Relaxed structures from a DFT study of interstitial H near the interface of pseudomorphic Al0.25Ga0.75N on GaN(0001)

They can include metastable forms and reference structures, such as a clean host or a free molecule. Learned potentials proposed many of the starting structures, and made any amorphous part.

A periodic cell (Al20Ga140HN160, charge -1), relaxed in r2SCAN:
321
Lattice="12.7344 0 0 0 11.0283 0 0 0 25.7721" pbc="T T T"
N 6.364 7.353 0.645
N 3.179 1.848 0.665
N 6.366 1.832 0.712
N 9.545 1.83 0.666
N 12.732 1.85 0.711
N 1.587 4.601 0.714
N 4.778 4.601 0.716
N 7.954 4.573 0.686
N 11.136 4.601 0.716
N 3.185 7.355 0.716
N 9.546 7.355 0.69
N 12.726 7.353 0.67
N 1.59 10.114 0.709
N 4.754 10.119 0.684
N 7.957 10.107 0.688
N 11.155 10.12 0.684
Ga 1.594 0.929 1.341
Ga 4.764 0.923 1.339
Ga 11.136 0.924 1.339
Ga 3.183 3.68 1.345
Ga 9.545 3.663 1.342
Ga 1.583 6.444 1.348
Ga 7.95 6.419 1.311
Ga 6.351 9.192 1.31
Ga 9.561 9.199 1.322
Ga 12.731 9.188 1.339
Ga 7.961 0.903 1.362
Ga 6.366 3.669 1.354
Ga 12.728 3.686 1.357
Ga 4.794 6.447 1.364
Ga 11.128 6.447 1.364
Ga 3.18 9.194 1.351
N 7.954 6.345 3.224
N 6.29 9.23 3.223
N 9.622 9.233 3.23
N 1.59 0.931 3.296
N 4.756 0.933 3.292
N 7.957 0.875 3.312
N 11.152 0.934 3.292
N 9.554 3.648 3.295
N 3.182 3.691 3.299
N 6.357 3.65 3.302
N 12.729 3.693 3.306
N 1.586 6.445 3.3
N 4.809 6.455 3.314
N 11.106 6.456 3.313
N 0.012 9.192 3.292
N 3.166 9.194 3.3
Ga 6.373 1.811 3.932
Ga 9.539 1.812 3.936
Ga 3.18 1.854 3.935
Ga 12.731 1.853 3.932
Ga 1.589 4.609 3.934
Ga 4.787 4.615 3.932
Ga 7.956 4.568 3.917
Ga 11.123 4.615 3.932
Ga 3.201 7.353 3.932
Ga 12.711 7.354 3.935
Ga 1.588 10.114 3.932
Ga 4.755 10.12 3.918
Ga 11.159 10.121 3.917
Ga 6.472 7.413 3.967
Ga 9.439 7.413 3.965
Ga 7.955 9.985 3.964
H 7.954 8.27 4.595
N 3.179 1.837 5.892
N 6.36 1.848 5.894
N 9.552 1.848 5.896
N 12.733 1.837 5.891
N 1.589 4.596 5.893
N 4.764 4.592 5.893
N 7.956 4.6 5.884
N 11.147 4.592 5.893
N 6.322 7.33 5.949
N 9.589 7.33 5.947
N 0.003 7.354 5.894
N 3.174 7.354 5.893
N 1.588 10.111 5.891
N 4.774 10.11 5.884
N 11.138 10.11 5.884
N 7.956 10.159 5.946
Ga 1.588 0.918 6.521
Ga 4.776 0.918 6.52
Ga 7.955 0.944 6.54
Ga 11.136 0.918 6.52
Ga 3.179 3.674 6.523
Ga 6.362 3.685 6.519
Ga 9.549 3.686 6.519
Ga 12.732 3.674 6.522
Ga 1.589 6.437 6.522
Ga 4.752 6.424 6.54
Ga 7.956 6.446 6.524
Ga 11.158 6.425 6.54
Ga 3.185 9.191 6.52
Ga 6.374 9.187 6.524
Ga 9.538 9.186 6.524
Ga 12.727 9.191 6.52
N 1.588 0.919 8.481
N 4.772 0.921 8.482
N 7.955 0.935 8.502
N 11.139 0.921 8.482
N 3.178 3.675 8.483
N 6.362 3.681 8.485
N 9.549 3.681 8.483
N 12.733 3.675 8.486
N 1.588 6.434 8.484
N 4.76 6.429 8.502
N 7.956 6.433 8.492
N 11.151 6.429 8.502
N 3.18 9.192 8.485
N 6.361 9.194 8.492
N 9.55 9.194 8.494
N 12.731 9.192 8.482
Ga 3.18 1.838 9.111
Ga 6.361 1.844 9.118
Ga 9.55 1.845 9.116
Ga 12.731 1.837 9.113
Ga 1.589 4.597 9.114
Ga 4.768 4.595 9.12
Ga 7.957 4.599 9.115
Ga 11.141 4.595 9.12
Ga 0 7.354 9.118
Ga 3.177 7.353 9.12
Ga 6.361 7.352 9.108
Ga 9.551 7.351 9.111
Ga 1.587 10.11 9.112
Ga 4.774 10.112 9.115
Ga 7.954 10.116 9.111
Ga 11.14 10.112 9.115
N 3.179 1.839 11.069
N 6.361 1.839 11.079
N 9.55 1.841 11.074
N 12.732 1.837 11.074
N 1.591 4.598 11.075
N 4.769 4.596 11.08
N 7.958 4.597 11.077
N 11.138 4.596 11.08
N -0.001 7.356 11.075
N 3.178 7.353 11.08
N 6.363 7.354 11.071
N 9.549 7.351 11.076
N 1.586 10.113 11.074
N 4.773 10.113 11.076
N 7.953 10.114 11.076
N 11.143 10.113 11.076
Ga 1.59 0.921 11.708
Ga 4.769 0.922 11.71
Ga 7.957 0.922 11.707
Ga 11.139 0.922 11.71
Ga 3.179 3.675 11.71
Ga 6.364 3.678 11.7
Ga 9.547 3.676 11.711
Ga 12.732 3.677 11.699
Ga 1.587 6.436 11.712
Ga 4.773 6.436 11.708
Ga 7.954 6.437 11.706
Ga 11.141 6.436 11.708
Ga 3.179 9.193 11.699
Ga 6.364 9.19 11.706
Ga 9.547 9.192 11.694
Ga 12.731 9.191 11.71
N 6.363 3.679 13.65
N 12.731 3.678 13.648
N 3.179 9.193 13.649
N 9.547 9.193 13.646
N 1.619 0.939 13.671
N 4.74 0.939 13.672
N 7.987 0.94 13.671
N 11.109 0.939 13.672
N 3.179 3.642 13.672
N 9.547 3.643 13.674
N 1.557 6.452 13.674
N 4.802 6.453 13.671
N 7.924 6.453 13.67
N 11.171 6.453 13.671
N 6.363 9.157 13.67
N 12.731 9.157 13.672
Al 3.18 1.84 14.273
Ga 6.364 1.84 14.284
Al 9.547 1.84 14.272
Ga 12.731 1.84 14.285
Ga 1.588 4.596 14.286
Ga 4.772 4.597 14.284
Ga 7.955 4.598 14.284
Ga 11.14 4.597 14.284
Ga 3.18 7.354 14.284
Al 6.364 7.354 14.27
Ga 9.547 7.355 14.283
Al 12.731 7.354 14.272
Ga 1.589 10.112 14.285
Ga 4.772 10.111 14.284
Ga 7.956 10.111 14.282
Ga 11.139 10.111 14.284
N 3.18 1.84 16.167
N 9.548 1.84 16.166
N 6.363 1.876 16.241
N 12.731 1.876 16.242
N 1.557 4.579 16.242
N 4.802 4.579 16.241
N 7.924 4.579 16.241
N 11.171 4.579 16.241
N 3.18 7.39 16.241
N 6.364 7.354 16.165
N 9.547 7.39 16.24
N 12.731 7.354 16.166
N 1.619 10.094 16.242
N 4.741 10.093 16.241
N 7.987 10.093 16.24
N 11.108 10.093 16.241
Ga 1.594 0.925 16.846
Ga 4.766 0.925 16.845
Ga 7.962 0.924 16.843
Ga 11.133 0.925 16.845
Ga 3.18 3.671 16.846
Al 6.363 3.678 16.84
Ga 9.547 3.671 16.844
Al 12.731 3.678 16.842
Ga 1.582 6.439 16.845
Ga 4.778 6.439 16.844
Ga 7.949 6.439 16.844
Ga 11.145 6.439 16.844
Al 3.18 9.192 16.841
Ga 6.364 9.185 16.844
Al 9.547 9.192 16.84
Ga 12.731 9.185 16.845
N 6.363 3.679 18.73
N 12.731 3.679 18.732
N 3.179 9.192 18.731
N 9.548 9.193 18.73
N 1.621 0.941 18.801
N 4.738 0.941 18.8
N 7.989 0.941 18.798
N 11.107 0.941 18.8
N 3.179 3.64 18.801
N 9.547 3.64 18.799
N 1.555 6.454 18.8
N 4.804 6.454 18.799
N 7.922 6.454 18.799
N 11.173 6.454 18.799
N 6.363 9.154 18.799
N 12.731 9.154 18.8
Al 3.18 1.841 19.407
Ga 6.364 1.847 19.405
Al 9.547 1.84 19.404
Ga 12.731 1.848 19.409
Ga 1.582 4.594 19.41
Ga 4.777 4.594 19.407
Ga 7.95 4.593 19.407
Ga 11.145 4.594 19.407
Ga 3.18 7.361 19.407
Al 6.363 7.354 19.404
Ga 9.548 7.361 19.406
Al 12.732 7.354 19.406
Ga 1.594 10.109 19.407
Ga 4.765 10.108 19.407
Ga 7.961 10.108 19.405
Ga 11.134 10.108 19.407
N 3.179 1.842 21.293
N 9.548 1.84 21.288
N 6.363 7.353 21.289
N 12.732 7.354 21.291
N 6.364 1.878 21.358
N 12.732 1.88 21.363
N 1.555 4.579 21.365
N 4.804 4.578 21.36
N 7.923 4.576 21.361
N 11.173 4.578 21.361
N 3.179 7.392 21.361
N 9.548 7.392 21.359
N 1.621 10.094 21.361
N 4.737 10.093 21.36
N 7.989 10.093 21.358
N 11.108 10.093 21.36
Ga 1.595 0.926 21.973
Ga 4.765 0.927 21.969
Ga 7.962 0.926 21.968
Ga 11.133 0.927 21.969
Ga 3.18 3.672 21.975
Al 6.362 3.677 21.97
Ga 9.549 3.669 21.97
Al 12.731 3.68 21.975
Ga 1.582 6.44 21.976
Ga 4.777 6.439 21.97
Ga 7.949 6.438 21.967
Ga 11.147 6.439 21.97
Al 3.178 9.191 21.969
Ga 6.363 9.185 21.966
Al 9.548 9.193 21.966
Ga 12.732 9.183 21.97
N 1.623 0.943 23.925
N 4.736 0.946 23.919
N 7.991 0.943 23.916
N 11.105 0.946 23.919
N 3.18 3.641 23.927
N 9.552 3.634 23.92
N 6.359 3.674 23.857
N 12.731 3.681 23.864
N 1.554 6.457 23.928
N 4.804 6.454 23.919
N 7.92 6.451 23.915
N 11.177 6.454 23.919
N 0 9.149 23.919
N 3.176 9.189 23.856
N 6.361 9.153 23.914
N 9.55 9.193 23.851
Al 3.18 1.843 24.543
Ga 6.365 1.842 24.537
Al 9.546 1.837 24.543
Ga 12.731 1.848 24.535
Ga 1.584 4.597 24.539
Ga 4.778 4.597 24.54
Ga 7.951 4.586 24.522
Ga 11.141 4.598 24.54
Ga 3.183 7.358 24.54
Al 6.363 7.353 24.532
Ga 9.548 7.358 24.524
Al 12.729 7.354 24.547
Ga 1.593 10.109 24.534
Ga 4.762 10.112 24.52
Ga 7.96 10.11 24.523
Ga 11.141 10.112 24.52

A periodic cell (Al20Ga140HN160, charge -1), relaxed in r2SCAN:
321
Lattice="12.7344 0 0 0 11.0283 0 0 0 25.7721" pbc="T T T"
N 3.164 1.846 0.641
N 9.567 1.846 0.641
N 6.365 7.325 0.643
N 6.365 1.834 0.689
N 12.732 1.841 0.71
N 1.587 4.599 0.713
N 4.778 4.581 0.714
N 7.953 4.581 0.714
N 11.144 4.599 0.713
N 3.186 7.356 0.718
N 9.544 7.356 0.718
N 12.732 7.355 0.67
N 1.597 10.105 0.718
N 4.773 10.105 0.691
N 7.957 10.105 0.691
N 11.134 10.105 0.718
Ga 1.595 0.922 1.341
Ga 4.755 0.926 1.311
Ga 7.976 0.926 1.311
Ga 11.135 0.922 1.341
Ga 3.179 3.667 1.341
Ga 9.551 3.667 1.341
Ga 1.587 6.442 1.347
Ga 4.781 6.425 1.344
Ga 7.949 6.425 1.344
Ga 11.143 6.442 1.347
Ga 6.365 9.162 1.312
Ga 12.732 9.188 1.349
Ga 6.365 3.652 1.375
Ga 12.732 3.678 1.354
Ga 3.199 9.196 1.377
Ga 9.532 9.196 1.377
N 4.697 0.959 3.224
N 8.033 0.958 3.223
N 6.365 9.095 3.225
N 1.577 0.919 3.294
N 11.154 0.919 3.294
N 6.365 3.626 3.322
N 3.167 3.683 3.294
N 9.563 3.683 3.294
N 12.732 3.682 3.305
N 1.59 6.447 3.3
N 4.768 6.404 3.297
N 7.962 6.404 3.297
N 11.141 6.446 3.3
N 3.217 9.207 3.322
N 9.514 9.207 3.322
N 12.732 9.195 3.302
Ga 3.164 1.844 3.922
Ga 9.567 1.844 3.922
Ga 12.733 1.837 3.934
Ga 1.59 4.607 3.933
Ga 4.782 4.565 3.934
Ga 7.949 4.565 3.934
Ga 11.14 4.607 3.933
Ga 6.365 7.321 3.922
Ga 3.197 7.366 3.934
Ga 9.534 7.366 3.933
Ga 12.732 7.361 3.939
Ga 1.609 10.107 3.933
Ga 11.121 10.107 3.933
Ga 6.365 1.708 3.965
Ga 4.882 10.167 3.965
Ga 7.849 10.166 3.965
H 6.365 11.024 4.592
N 3.184 1.835 5.888
N 9.547 1.834 5.887
N 12.732 1.835 5.893
N 6.365 1.883 5.948
N 1.589 4.59 5.892
N 4.769 4.601 5.896
N 7.961 4.601 5.896
N 11.142 4.59 5.892
N 3.174 7.344 5.894
N 9.557 7.344 5.894
N 12.732 7.349 5.897
N 6.365 7.353 5.888
N 1.583 10.107 5.894
N 4.732 10.083 5.948
N 7.998 10.083 5.947
N 11.148 10.107 5.894
Ga 1.594 0.915 6.521
Ga 4.783 0.911 6.526
Ga 7.947 0.911 6.526
Ga 11.136 0.915 6.521
Ga 3.185 3.671 6.521
Ga 6.365 3.696 6.541
Ga 9.545 3.671 6.521
Ga 12.732 3.671 6.523
Ga 1.589 6.426 6.524
Ga 4.772 6.438 6.521
Ga 7.959 6.438 6.521
Ga 11.141 6.426 6.524
Ga 3.163 9.178 6.541
Ga 6.365 9.199 6.526
Ga 9.568 9.178 6.541
Ga 12.732 9.191 6.524
N 1.589 0.916 8.484
N 4.771 0.918 8.493
N 7.959 0.918 8.493
N 11.141 0.916 8.484
N 3.181 3.674 8.484
N 6.365 3.687 8.506
N 9.549 3.674 8.484
N 12.732 3.672 8.485
N 1.588 6.428 8.485
N 4.771 6.434 8.485
N 7.959 6.434 8.485
N 11.142 6.428 8.485
N 3.17 9.181 8.506
N 6.365 9.186 8.493
N 9.56 9.181 8.505
N 12.732 9.187 8.486
Ga 3.182 1.835 9.114
Ga 6.365 1.839 9.112
Ga 9.548 1.835 9.114
Ga 12.732 1.833 9.114
Ga 1.591 4.591 9.115
Ga 4.77 4.598 9.12
Ga 7.961 4.598 9.12
Ga 11.14 4.591 9.115
Ga 3.179 7.345 9.122
Ga 9.551 7.345 9.121
Ga 12.732 7.349 9.114
Ga 6.365 7.351 9.114
Ga 1.585 10.108 9.122
Ga 4.771 10.105 9.112
Ga 7.959 10.105 9.112
Ga 11.145 10.108 9.122
N 3.18 1.836 11.073
N 6.365 1.834 11.077
N 9.551 1.836 11.073
N 12.732 1.833 11.075
N 1.591 4.593 11.076
N 4.769 4.595 11.081
N 7.962 4.595 11.081
N 11.139 4.593 11.076
N 3.181 7.345 11.082
N 6.365 7.348 11.074
N 9.55 7.345 11.082
N 12.732 7.35 11.072
N 1.585 10.109 11.082
N 4.775 10.107 11.077
N 7.956 10.107 11.078
N 11.145 10.109 11.082
Ga 1.591 0.918 11.712
Ga 4.772 0.917 11.707
Ga 7.958 0.917 11.707
Ga 11.14 0.918 11.712
Ga 3.181 3.672 11.711
Ga 6.365 3.674 11.697
Ga 9.55 3.672 11.711
Ga 12.732 3.673 11.698
Ga 1.587 6.43 11.711
Ga 4.775 6.432 11.713
Ga 7.955 6.432 11.713
Ga 11.143 6.43 11.711
Ga 3.181 9.188 11.698
Ga 6.365 9.186 11.707
Ga 9.549 9.188 11.698
Ga 12.732 9.185 11.713
N 6.365 3.674 13.648
N 12.732 3.673 13.649
N 3.181 9.187 13.649
N 9.549 9.187 13.649
N 1.62 0.935 13.674
N 4.742 0.934 13.672
N 7.989 0.935 13.672
N 11.11 0.935 13.674
N 3.181 3.638 13.674
N 9.549 3.638 13.674
N 1.558 6.448 13.674
N 4.804 6.449 13.675
N 7.926 6.449 13.675
N 11.172 6.448 13.674
N 6.365 9.152 13.672
N 12.732 9.151 13.675
Al 3.182 1.835 14.273
Ga 6.365 1.836 14.284
Al 9.549 1.835 14.273
Ga 12.732 1.836 14.287
Ga 1.589 4.592 14.287
Ga 4.774 4.592 14.286
Ga 7.957 4.592 14.286
Ga 11.141 4.592 14.287
Al 12.732 7.349 14.275
Ga 3.181 7.35 14.286
Al 6.365 7.35 14.274
Ga 9.549 7.35 14.286
Ga 1.59 10.107 14.286
Ga 4.773 10.107 14.284
Ga 7.957 10.107 14.284
Ga 11.14 10.106 14.286
N 3.182 1.835 16.168
N 9.549 1.835 16.168
N 6.365 1.871 16.241
N 12.733 1.872 16.244
N 1.558 4.575 16.243
N 4.804 4.574 16.243
N 7.926 4.574 16.243
N 11.172 4.575 16.243
N 6.365 7.35 16.168
N 12.733 7.349 16.169
N 3.181 7.385 16.243
N 9.55 7.385 16.243
N 1.621 10.089 16.243
N 4.742 10.088 16.242
N 7.988 10.089 16.242
N 11.11 10.089 16.243
Ga 1.596 0.92 16.847
Ga 4.767 0.92 16.845
Ga 7.963 0.92 16.845
Ga 11.135 0.92 16.847
Ga 3.181 3.666 16.846
Al 6.365 3.673 16.841
Ga 9.549 3.666 16.846
Al 12.732 3.674 16.843
Ga 1.584 6.434 16.848
Ga 4.779 6.434 16.846
Ga 7.951 6.434 16.846
Ga 11.147 6.434 16.848
Al 3.181 9.188 16.842
Ga 6.365 9.181 16.846
Al 9.549 9.188 16.842
Ga 12.732 9.18 16.847
N 6.365 3.674 18.73
N 12.732 3.674 18.733
N 3.181 9.187 18.732
N 9.549 9.187 18.732
N 1.623 0.935 18.802
N 4.74 0.935 18.8
N 7.991 0.936 18.801
N 11.108 0.935 18.802
N 3.18 3.636 18.801
N 9.55 3.636 18.801
N 1.556 6.45 18.803
N 4.806 6.45 18.801
N 7.924 6.45 18.801
N 11.174 6.45 18.803
N 6.365 9.149 18.801
N 12.732 9.149 18.802
Al 3.181 1.836 19.407
Ga 6.365 1.842 19.407
Al 9.55 1.836 19.407
Ga 12.732 1.843 19.409
Ga 1.583 4.59 19.41
Ga 4.779 4.589 19.407
Ga 7.951 4.589 19.407
Ga 11.147 4.59 19.41
Al 6.365 7.349 19.407
Al 12.732 7.35 19.41
Ga 3.181 7.356 19.409
Ga 9.549 7.356 19.409
Ga 1.595 10.103 19.409
Ga 4.767 10.103 19.407
Ga 7.963 10.103 19.407
Ga 11.135 10.103 19.409
N 3.18 1.836 21.292
N 9.551 1.836 21.292
N 6.365 7.347 21.292
N 12.733 7.351 21.297
N 6.365 1.874 21.359
N 12.732 1.875 21.362
N 1.556 4.575 21.364
N 4.806 4.573 21.36
N 7.924 4.573 21.36
N 11.175 4.575 21.364
N 3.181 7.387 21.362
N 9.55 7.387 21.362
N 1.622 10.087 21.362
N 4.739 10.086 21.36
N 7.991 10.087 21.36
N 11.109 10.087 21.362
Ga 1.595 0.919 21.971
Ga 4.766 0.92 21.968
Ga 7.965 0.92 21.968
Ga 11.136 0.919 21.971
Ga 3.181 3.668 21.971
Al 6.365 3.674 21.969
Ga 9.549 3.668 21.971
Al 12.732 3.675 21.974
Ga 1.583 6.436 21.977
Ga 4.778 6.433 21.972
Ga 7.952 6.433 21.972
Ga 11.147 6.436 21.977
Al 3.18 9.187 21.972
Ga 6.365 9.178 21.969
Al 9.55 9.187 21.972
Ga 12.732 9.181 21.978
N 1.621 0.934 23.92
N 4.735 0.938 23.916
N 7.995 0.938 23.916
N 11.11 0.934 23.92
N 3.18 3.638 23.92
N 9.55 3.638 23.92
N 6.365 3.676 23.855
N 12.732 3.675 23.863
N 4.804 6.447 23.921
N 7.926 6.447 23.921
N 1.555 6.454 23.929
N 11.176 6.454 23.929
N 6.365 9.142 23.917
N 12.732 9.149 23.93
N 3.179 9.186 23.858
N 9.552 9.186 23.858
Al 3.176 1.839 24.53
Ga 6.365 1.841 24.524
Al 9.555 1.839 24.53
Ga 12.732 1.84 24.535
Ga 1.586 4.593 24.537
Ga 4.779 4.587 24.539
Ga 7.951 4.587 24.539
Ga 11.144 4.593 24.537
Al 6.365 7.341 24.532
Ga 3.184 7.357 24.542
Ga 9.547 7.357 24.542
Al 12.732 7.352 24.548
Ga 1.597 10.104 24.541
Ga 4.768 10.103 24.526
Ga 7.962 10.103 24.526
Ga 11.134 10.104 24.541

A periodic cell (Al20Ga140HN160, charge -1), relaxed in r2SCAN:
321
Lattice="12.7344 0 0 0 11.0283 0 0 0 25.7721" pbc="T T T"
N 3.181 1.832 0.644
N 6.382 1.846 0.685
N 9.549 1.838 0.663
N 12.715 1.846 0.685
N 1.591 4.58 0.713
N 4.772 4.58 0.713
N 7.957 4.598 0.712
N 11.141 4.598 0.712
N 3.182 7.327 0.687
N 0.002 7.353 0.671
N 6.361 7.352 0.671
N 9.549 7.355 0.715
N 1.593 10.104 0.691
N 4.77 10.104 0.691
N 7.954 10.104 0.716
N 11.144 10.104 0.717
Ga 1.582 0.925 1.311
Ga 4.781 0.925 1.311
Ga 7.962 0.92 1.34
Ga 11.135 0.92 1.34
Ga 9.548 3.67 1.342
Ga 1.587 6.423 1.343
Ga 4.776 6.423 1.343
Ga 7.949 6.44 1.346
Ga 11.148 6.441 1.346
Ga 3.181 9.168 1.324
Ga 3.181 3.645 1.364
Ga 6.367 3.672 1.351
Ga 12.73 3.672 1.351
Ga 0.014 9.189 1.365
Ga 6.348 9.189 1.365
Ga 9.549 9.192 1.36
N 1.517 0.957 3.223
N 4.845 0.957 3.223
N 3.182 9.096 3.233
N 7.973 0.918 3.292
N 11.124 0.918 3.292
N 3.181 3.623 3.314
N 6.379 3.684 3.3
N 9.548 3.679 3.297
N 12.717 3.684 3.3
N 1.581 6.403 3.296
N 4.782 6.403 3.296
N 7.953 6.445 3.299
N 11.144 6.445 3.299
N 0.032 9.204 3.314
N 6.33 9.203 3.314
N 9.549 9.196 3.308
Ga 6.383 1.842 3.918
Ga 9.549 1.837 3.936
Ga 12.714 1.842 3.918
Ga 1.599 4.564 3.933
Ga 4.763 4.564 3.933
Ga 7.958 4.606 3.932
Ga 11.139 4.606 3.932
Ga 3.181 7.318 3.918
Ga 0.013 7.366 3.936
Ga 6.35 7.366 3.936
Ga 9.549 7.359 3.934
Ga 7.936 10.106 3.932
Ga 11.162 10.106 3.932
Ga 3.181 1.706 3.968
Ga 1.697 10.166 3.965
Ga 4.667 10.166 3.965
H 3.181 11.024 4.596
N 0 1.833 5.885
N 6.363 1.833 5.885
N 9.549 1.833 5.894
N 3.181 1.883 5.949
N 1.586 4.6 5.895
N 4.777 4.6 5.895
N 7.959 4.589 5.891
N 11.138 4.589 5.891
N 6.373 7.343 5.895
N 9.549 7.347 5.894
N 12.724 7.343 5.895
N 3.181 7.351 5.886
N 1.548 10.082 5.947
N 4.815 10.082 5.947
N 7.963 10.105 5.893
N 11.134 10.105 5.893
Ga 1.599 0.91 6.525
Ga 4.763 0.91 6.525
Ga 7.952 0.914 6.521
Ga 11.145 0.914 6.521
Ga 0.001 3.669 6.52
Ga 3.181 3.696 6.541
Ga 6.361 3.669 6.52
Ga 9.548 3.67 6.522
Ga 1.588 6.436 6.52
Ga 4.774 6.437 6.52
Ga 7.958 6.425 6.523
Ga 11.139 6.425 6.523
Ga 3.181 9.197 6.525
Ga 6.384 9.177 6.54
Ga 9.548 9.189 6.522
Ga 12.713 9.176 6.54
N 1.587 0.917 8.492
N 4.775 0.917 8.492
N 7.956 0.914 8.483
N 11.14 0.914 8.483
N 3.181 3.687 8.503
N 6.365 3.672 8.485
N 9.548 3.671 8.482
N 12.732 3.672 8.485
N 1.588 6.432 8.484
N 4.775 6.432 8.484
N 7.959 6.426 8.484
N 11.138 6.426 8.484
N 3.181 9.184 8.495
N 6.376 9.181 8.502
N 9.548 9.186 8.487
N 12.72 9.181 8.502
Ga 3.181 1.839 9.109
Ga 6.364 1.833 9.116
Ga 9.548 1.833 9.111
Ga 12.733 1.833 9.116
Ga 1.588 4.597 9.119
Ga 4.774 4.597 9.119
Ga 7.958 4.59 9.114
Ga 11.139 4.59 9.114
Ga 3.181 7.348 9.116
Ga 6.367 7.345 9.118
Ga 9.549 7.347 9.115
Ga 12.729 7.345 9.118
Ga 1.585 10.104 9.111
Ga 4.777 10.104 9.111
Ga 7.959 10.106 9.121
Ga 11.138 10.106 9.121
N 3.181 1.835 11.071
N 6.367 1.832 11.077
N 9.549 1.834 11.069
N 12.73 1.832 11.077
N 1.589 4.594 11.08
N 4.774 4.594 11.08
N 7.96 4.592 11.075
N 11.137 4.592 11.075
N 3.181 7.344 11.078
N 6.366 7.346 11.076
N 9.549 7.346 11.076
N 12.731 7.346 11.076
N 1.586 10.106 11.077
N 4.777 10.106 11.077
N 7.957 10.108 11.081
N 11.14 10.108 11.081
Ga 1.591 0.916 11.706
Ga 4.771 0.916 11.706
Ga 7.959 0.917 11.711
Ga 11.138 0.917 11.711
Ga 3.181 3.671 11.707
Ga 6.366 3.672 11.699
Ga 9.548 3.67 11.709
Ga 12.731 3.672 11.699
Ga 1.588 6.43 11.712
Ga 4.774 6.43 11.712
Ga 7.956 6.429 11.711
Ga 11.141 6.429 11.711
Ga 3.181 9.187 11.696
Ga 6.365 9.185 11.709
Ga 9.548 9.186 11.701
Ga 12.732 9.185 11.709
N 6.365 3.672 13.649
N 12.731 3.672 13.649
N 3.181 9.186 13.647
N 1.62 0.933 13.671
N 4.742 0.933 13.671
N 7.988 0.933 13.673
N 11.109 0.933 13.673
N 3.181 3.637 13.671
N 9.548 3.636 13.672
N 1.558 6.447 13.674
N 4.804 6.448 13.674
N 7.926 6.446 13.673
N 11.171 6.446 13.673
N 6.365 9.15 13.672
N 9.548 9.185 13.651
N 12.731 9.15 13.672
Al 3.181 1.834 14.271
Ga 6.365 1.834 14.285
Al 9.549 1.834 14.274
Ga 12.732 1.834 14.285
Ga 1.589 4.591 14.285
Ga 4.773 4.591 14.285
Ga 7.957 4.59 14.286
Ga 11.14 4.591 14.286
Ga 3.181 7.349 14.285
Al 6.365 7.348 14.273
Ga 9.549 7.348 14.287
Al 12.732 7.348 14.273
Ga 1.59 10.105 14.283
Ga 4.773 10.105 14.283
Ga 7.957 10.105 14.285
Ga 11.14 10.105 14.285
N 3.181 1.834 16.165
N 9.549 1.834 16.168
N 6.365 1.87 16.242
N 12.732 1.87 16.242
N 1.558 4.573 16.242
N 4.804 4.573 16.242
N 7.926 4.573 16.243
N 11.171 4.573 16.243
N 6.366 7.348 16.167
N 12.732 7.348 16.167
N 3.181 7.384 16.242
N 9.549 7.384 16.243
N 1.62 10.087 16.241
N 4.742 10.087 16.241
N 7.988 10.088 16.242
N 11.109 10.087 16.242
Ga 1.596 0.918 16.845
Ga 4.767 0.918 16.845
Ga 7.963 0.918 16.846
Ga 11.134 0.918 16.846
Ga 3.181 3.665 16.844
Al 6.365 3.672 16.841
Ga 9.548 3.665 16.847
Al 12.732 3.672 16.841
Ga 1.583 6.433 16.845
Ga 4.779 6.433 16.845
Ga 7.951 6.433 16.847
Ga 11.146 6.433 16.847
Al 3.181 9.186 16.841
Ga 6.365 9.179 16.845
Al 9.548 9.186 16.842
Ga 12.732 9.179 16.845
N 6.366 3.672 18.731
N 12.731 3.672 18.731
N 3.181 9.186 18.731
N 9.548 9.185 18.732
N 1.622 0.934 18.8
N 4.74 0.934 18.8
N 7.99 0.934 18.801
N 11.107 0.934 18.801
N 3.181 3.634 18.799
N 9.548 3.634 18.802
N 1.556 6.448 18.8
N 4.807 6.449 18.8
N 7.924 6.448 18.802
N 11.173 6.449 18.802
N 6.365 9.148 18.8
N 12.731 9.148 18.8
Al 3.181 1.834 19.404
Ga 6.366 1.841 19.407
Al 9.549 1.834 19.406
Ga 12.731 1.841 19.407
Ga 1.583 4.588 19.406
Ga 4.779 4.588 19.406
Ga 7.951 4.588 19.409
Ga 11.146 4.589 19.409
Al 6.365 7.348 19.407
Al 12.732 7.348 19.407
Ga 3.181 7.354 19.408
Ga 9.549 7.355 19.411
Ga 1.595 10.102 19.407
Ga 4.768 10.101 19.407
Ga 7.963 10.101 19.408
Ga 11.134 10.101 19.408
N 3.182 1.835 21.289
N 9.549 1.835 21.292
N 6.366 7.348 21.292
N 12.731 7.348 21.292
N 6.367 1.873 21.361
N 12.73 1.873 21.361
N 1.556 4.572 21.359
N 4.806 4.572 21.359
N 7.925 4.574 21.363
N 11.172 4.574 21.363
N 3.181 7.383 21.361
N 9.549 7.387 21.366
N 1.622 10.085 21.36
N 4.741 10.085 21.36
N 7.991 10.085 21.361
N 11.106 10.085 21.361
Ga 1.596 0.919 21.967
Ga 4.767 0.919 21.967
Ga 7.965 0.918 21.97
Ga 11.132 0.917 21.97
Ga 3.181 3.665 21.968
Al 6.365 3.674 21.97
Ga 9.548 3.665 21.974
Al 12.732 3.674 21.97
Ga 1.581 6.431 21.971
Ga 4.782 6.431 21.971
Ga 7.95 6.434 21.976
Ga 11.147 6.434 21.976
Al 3.181 9.184 21.968
Ga 6.366 9.178 21.971
Al 9.548 9.187 21.976
Ga 12.731 9.178 21.971
N 1.622 0.936 23.915
N 4.741 0.936 23.915
N 7.995 0.932 23.919
N 11.102 0.932 23.919
N 3.181 3.634 23.917
N 9.548 3.633 23.925
N 6.366 3.677 23.856
N 12.731 3.677 23.856
N 1.55 6.445 23.921
N 4.812 6.446 23.921
N 7.922 6.452 23.928
N 11.175 6.452 23.928
N 6.367 9.144 23.92
N 12.73 9.144 23.92
N 3.181 9.182 23.853
N 9.548 9.188 23.866
Al 3.181 1.835 24.532
Ga 6.371 1.842 24.521
Al 9.549 1.834 24.541
Ga 12.726 1.842 24.521
Ga 1.587 4.585 24.538
Ga 4.776 4.585 24.538
Ga 7.952 4.591 24.537
Ga 11.145 4.591 24.537
Ga 3.181 7.344 24.523
Al -0.001 7.35 24.548
Al 6.364 7.35 24.548
Ga 9.549 7.356 24.54
Ga 1.593 10.102 24.525
Ga 4.77 10.102 24.525
Ga 7.958 10.102 24.54
Ga 11.139 10.102 24.54
